Relaxed structures: R3m NiS(02-21) on I4/mmm Ba2ZrS4(001)

3 cells of NiS(02-21) on 4 of Ba2ZrS4(001), with [2-1-10] along [010]; the film is strained by +4.7% and −3.8% in the plane and +0.4% along its normal. The learned potential PET-MAD placed the film on the substrate, for up to three pairs of terminations. DFT then relaxed up to 6 Å on each side of the interface, with the rest of the substrate held and the rest of the film rigid, and the same atoms of each slab alone.

The interface (24 Ba, 45 Ni, 93 S and 12 Zr atoms), relaxed in r2SCAN+rVV10:
174
Lattice="-9.917 0 0 -4.9585 -9.917 0 0 0 48" pbc="T T F"
S -9.923 -4.964 6.946
S -4.964 -4.964 6.946
S -4.964 -0.006 6.946
S -0.006 -0.006 6.946
Ba -12.389 -7.439 7.38
Ba -7.431 -7.439 7.38
Ba -7.431 -2.481 7.38
Ba -2.472 -2.481 7.38
S -9.911 -7.441 9.52
S -4.952 -7.441 9.52
S -12.395 -4.961 9.519
Zr -9.914 -4.96 9.484
S -7.437 -4.961 9.519
Zr -4.955 -4.96 9.484
S -9.911 -2.482 9.52
S -4.952 -2.482 9.52
Zr -9.914 -0.002 9.484
S -7.437 -0.002 9.519
Zr -4.955 -0.002 9.484
S -2.478 -0.002 9.519
Ba -12.396 -7.438 11.755
Ba -7.438 -7.438 11.755
Ba -7.438 -2.479 11.755
Ba -2.479 -2.479 11.755
S -9.917 -4.958 12.098
S -4.958 -4.958 12.098
S -4.959 0 12.098
S 0 0 12.098
S -12.396 -7.438 14.822
S -7.438 -7.438 14.822
S -7.438 -2.479 14.822
S -2.479 -2.479 14.822
Ba -9.917 -4.958 15.164
Ba -4.958 -4.958 15.164
Ba -4.959 0 15.164
Ba 0 0 15.164
Zr -12.396 -7.438 17.401
S -9.917 -7.438 17.401
Zr -7.438 -7.438 17.401
S -4.958 -7.438 17.401
S -7.438 -4.958 17.401
S -2.479 -4.958 17.401
S -9.917 -2.479 17.401
Zr -7.438 -2.479 17.401
S -4.958 -2.479 17.401
Zr -2.479 -2.479 17.401
S -7.438 0 17.401
S -2.479 0 17.401
Ba -9.917 -4.958 19.637
Ba -4.958 -4.958 19.637
Ba -4.958 0 19.637
Ba 0 0 19.637
S -12.396 -7.438 19.98
S -7.438 -7.438 19.98
S -7.438 -2.479 19.98
S -2.479 -2.479 19.98
S -9.917 -4.958 22.703
S -4.958 -4.958 22.703
S -4.958 0 22.703
S 0 0 22.703
Ba -12.396 -7.438 23.046
Ba -7.438 -7.438 23.046
Ba -7.438 -2.479 23.046
Ba -2.479 -2.479 23.046
S -12.393 -9.903 25.218
Zr -4.96 -9.897 25.225
S -4.965 -7.439 25.178
S -4.938 -2.49 25.229
S -9.931 -2.447 25.202
S -7.448 -9.877 25.348
S -12.392 -4.979 25.269
Zr -9.922 -4.957 25.258
S -7.447 -4.958 25.252
Zr -4.958 -4.961 25.321
Zr -4.973 -0.019 25.316
S -9.915 -7.44 25.516
Ba -7.468 -2.462 27.417
Ba -2.458 -2.426 27.429
Ba -12.521 -7.457 27.533
Ba -7.303 -7.387 27.541
S -14.713 -9.802 27.82
S -4.97 -5.109 27.82
S -9.927 -4.538 27.785
S -5.109 -0.305 27.923
Ni -4.956 -1.609 29.773
S -7.073 -9.57 29.89
Ni -5.048 -8.872 29.897
Ni -9.961 -5.106 29.901
S -11.69 -6.295 30.312
S -8.168 -6.196 30.386
S -6.579 -2.946 30.367
S -3.267 -2.891 30.363
S -13.037 -9.544 30.53
Ni -6.287 -5.119 30.819
Ni -1.469 -1.608 30.814
Ni -8.513 -8.329 30.916
Ni -3.553 -5.181 30.877
Ni -11.274 -8.329 31.001
Ni -8.364 -1.84 30.999
S -5.004 -6.878 31.107
S -10.002 -3.281 31.098
S -4.914 -0.059 31.276
Ni -4.847 -3.354 31.944
Ni -9.752 -6.592 32.01
Ni -9.594 -0.076 32.125
S -8.123 -7.811 33.025
S -6.42 -4.559 32.976
S -3.178 -4.533 32.961
S -1.46 -1.129 32.96
S -11.339 -7.753 33.097
S -8.023 -1.282 33.089
Ni -11.041 -3.367 33.22
Ni -6.069 -6.774 33.261
Ni -3.466 -6.723 33.296
Ni -8.38 -3.44 33.33
Ni -6.05 -0.114 33.301
Ni -3.476 -0.103 33.272
S -9.774 -5.112 33.691
S -4.743 -1.872 33.729
S -4.731 -8.476 33.757
Ni -9.718 -8.39 34.631
Ni -4.779 -5.091 34.591
Ni -9.724 -1.785 34.605
S -8.058 -9.651 35.471
S -11.399 -9.646 35.465
S -13.016 -6.345 35.471
S -6.441 -6.34 35.465
S -11.399 -3.034 35.465
S -8.058 -3.04 35.471
Ni -13.377 -8.552 35.784
Ni -6.076 -8.548 35.782
Ni -11.034 -5.242 35.782
Ni -8.418 -5.246 35.784
Ni -6.076 -1.937 35.782
Ni -3.459 -1.94 35.784
S -9.729 -6.955 36.305
S -4.771 -3.65 36.305
S -9.729 -0.344 36.305
Ni -4.769 -6.859 37.029
Ni -9.727 -3.554 37.029
Ni -4.769 -0.248 37.029
S -13.042 -8.094 37.956
S -6.412 -8.091 37.954
S -11.371 -4.786 37.954
S -8.084 -4.788 37.956
S -6.412 -1.48 37.954
S -3.125 -1.482 37.956
Ni -11.072 -6.982 38.305
Ni -8.382 -6.981 38.306
Ni -6.114 -3.676 38.305
Ni -3.424 -3.676 38.306
Ni -8.382 -0.37 38.306
Ni -1.156 -0.37 38.305
S -9.728 -8.674 38.658
S -4.769 -5.369 38.658
S -9.728 -2.063 38.658
Ni -4.77 -8.656 39.624
Ni -9.728 -5.35 39.624
Ni -4.77 -2.045 39.624
Ni -11.022 -8.828 40.433
Ni -8.435 -8.829 40.436
Ni -6.064 -5.523 40.433
Ni -3.477 -5.523 40.436
Ni -11.022 -2.217 40.433
Ni -8.435 -2.217 40.436
S -12.96 -9.887 40.5
S -6.496 -9.886 40.499
S -11.454 -6.58 40.499
S -8.001 -6.581 40.5
S -6.496 -3.275 40.499
S -3.043 -3.276 40.5
S -4.772 -7.071 41.123
S -9.73 -3.765 41.123
S -4.772 -0.459 41.123

The strained slab of R3m NiS(02-21) alone (45 Ni and 45 S atoms), relaxed in r2SCAN+rVV10:
90
Lattice="-9.917 0 0 -4.9585 -9.917 0 0 0 25.6" pbc="T T F"
S -12.637 -6.662 7.099
S -7.678 -3.356 7.099
S -2.72 -0.051 7.099
S -14.112 -9.75 7.699
S -9.153 -6.444 7.7
S -4.195 -3.138 7.7
Ni -6.133 -8.784 7.896
Ni -11.091 -5.478 7.895
Ni -6.132 -2.172 7.895
Ni -12.307 -8.57 8.052
Ni -7.348 -5.264 8.052
Ni -2.389 -1.958 8.052
Ni -8.811 -8.683 8.388
S -5.733 -6.718 8.375
Ni -3.853 -5.377 8.387
S -10.691 -3.412 8.375
Ni -8.811 -2.071 8.387
S -5.733 -0.106 8.375
Ni -9.854 -6.825 9.74
Ni -4.896 -3.519 9.74
Ni -9.855 -0.213 9.739
S -11.717 -7.897 10.057
S -6.758 -4.591 10.057
S -1.8 -1.286 10.057
S -8.151 -7.973 10.345
S -3.193 -4.668 10.345
S -8.152 -1.362 10.345
Ni -6.196 -6.688 10.611
Ni -11.155 -3.382 10.611
Ni -6.197 -0.076 10.61
Ni -3.521 -6.781 10.757
Ni -8.479 -3.476 10.757
Ni -3.521 -0.17 10.757
S -4.923 -8.455 11.133
S -9.881 -5.15 11.133
S -4.923 -1.844 11.133
Ni -9.692 -8.367 11.972
Ni -4.734 -5.061 11.973
Ni -9.692 -1.756 11.973
S -11.408 -9.584 12.834
S -8.067 -9.589 12.84
S -13.025 -6.284 12.84
S -6.45 -6.278 12.834
S -8.067 -2.978 12.84
S -1.491 -2.973 12.834
Ni -13.385 -8.49 13.153
Ni -6.085 -8.486 13.151
Ni -11.043 -5.181 13.151
Ni -8.427 -5.184 13.153
Ni -6.085 -1.875 13.151
Ni -3.468 -1.879 13.153
S -9.738 -6.894 13.674
S -4.78 -3.588 13.674
S -9.738 -0.282 13.674
Ni -4.777 -6.798 14.398
Ni -9.736 -3.492 14.398
Ni -4.777 -0.186 14.398
S -13.051 -8.032 15.325
S -6.421 -8.03 15.323
S -11.38 -4.724 15.323
S -8.093 -4.726 15.325
S -6.421 -1.419 15.323
S -3.134 -1.421 15.325
Ni -11.081 -6.92 15.674
Ni -8.391 -6.92 15.675
Ni -6.123 -3.615 15.674
Ni -3.433 -3.614 15.675
Ni -8.391 -0.308 15.675
Ni -1.165 -0.309 15.674
S -9.737 -8.613 16.027
S -4.778 -5.307 16.027
S -9.737 -2.001 16.027
Ni -4.779 -8.594 16.993
Ni -9.737 -5.289 16.993
Ni -4.779 -1.983 16.993
Ni -11.031 -8.767 17.802
Ni -8.444 -8.767 17.805
Ni -6.073 -5.461 17.802
Ni -3.485 -5.461 17.805
Ni -8.444 -2.156 17.805
Ni -1.114 -2.155 17.802
S -12.969 -9.825 17.869
S -6.504 -9.825 17.868
S -11.463 -6.519 17.868
S -8.01 -6.52 17.869
S -6.504 -3.213 17.868
S -3.052 -3.214 17.869
S -4.781 -7.009 18.492
S -9.739 -3.703 18.492
S -4.781 -0.398 18.492
